Relaxed point defects in Y5AgAlBi (Fmmm)

Each is one defect in a periodic cell, named by the atoms that it adds and removes. Nearby atoms may have rearranged, and its site needn't be the most stable one. Unless it was free, the lattice is the bulk crystal's, which may come from another functional.

One Bi vacancy (Ag8Al8Bi7Y40), relaxed in r2SCAN:
63
Lattice="11.735 0 0 0 0 13.0591 -17.6025 -11.5439 -6.5296" pbc="T T T"
Al -13.42 -11.509 -6.321
Y -11.607 -9.814 -4.544
Bi -8.801 -8.658 -3.265
Y -5.996 -9.814 -1.986
Y 0.128 -7.501 -1.986
Y -4.165 -5.62 -2.039
Y -7.724 -5.701 -1.878
Y 0.057 -3.864 -1.865
Y -2.934 -8.658 -1.059
Al -15.917 -11.509 -0.208
Ag -11.764 -9.994 -0.239
Ag -5.838 -7.322 -0.239
Al -1.685 -5.807 -0.208
Al -7.515 -11.534 0.032
Y -8.801 -8.658 -0.001
Al 1.647 -5.782 0.032
Ag -5.869 -4.233 -0.024
Y -2.953 -2.897 -0.047
Y 2.915 -2.875 0.047
Ag -0.002 -1.539 0.024
Y -5.726 -9.627 1.748
Y -0.141 -7.689 1.748
Y -13.578 -11.402 1.777
Y -4.025 -5.914 1.777
Y -0.086 -4.055 1.833
Y -10.03 -11.475 1.889
Y -7.572 -5.841 1.889
Y 5.924 -1.908 1.865
Y 9.879 -0.071 1.878
Y 1.702 -0.152 2.039
Bi -8.801 -8.658 3.265
Bi -2.934 -8.658 3.265
Bi -2.934 -3.011 3.265
Bi 2.934 -3.035 3.265
Y 4.165 -0.152 4.491
Y -7.572 -11.475 4.641
Y 1.705 -5.841 4.641
Y -5.781 -4.055 4.696
Y -0.057 -1.908 4.665
Y 7.724 -0.071 4.651
Y -15.76 -11.402 4.752
Y -11.876 -9.627 4.782
Y -5.726 -7.689 4.782
Y -1.843 -5.914 4.752
Al -10.088 -11.534 6.498
Y -8.801 -8.658 6.53
Al -7.515 -5.782 6.498
Y 2.953 -2.875 6.483
Ag 5.869 -1.539 6.506
Ag 0.002 -4.233 6.553
Y -2.915 -2.897 6.576
Al -4.182 -5.807 6.738
Ag -5.838 -9.994 6.768
Ag -0.029 -7.322 6.768
Y -2.934 -8.658 7.588
Y 1.856 -5.701 8.408
Y 5.811 -3.864 8.394
Y 0.086 -1.717 8.363
Y -5.996 -7.501 8.515
Y -1.702 -5.62 8.568
Bi 2.934 -2.761 9.794
Bi -2.934 -2.737 9.794
Y 5.781 -1.717 11.226
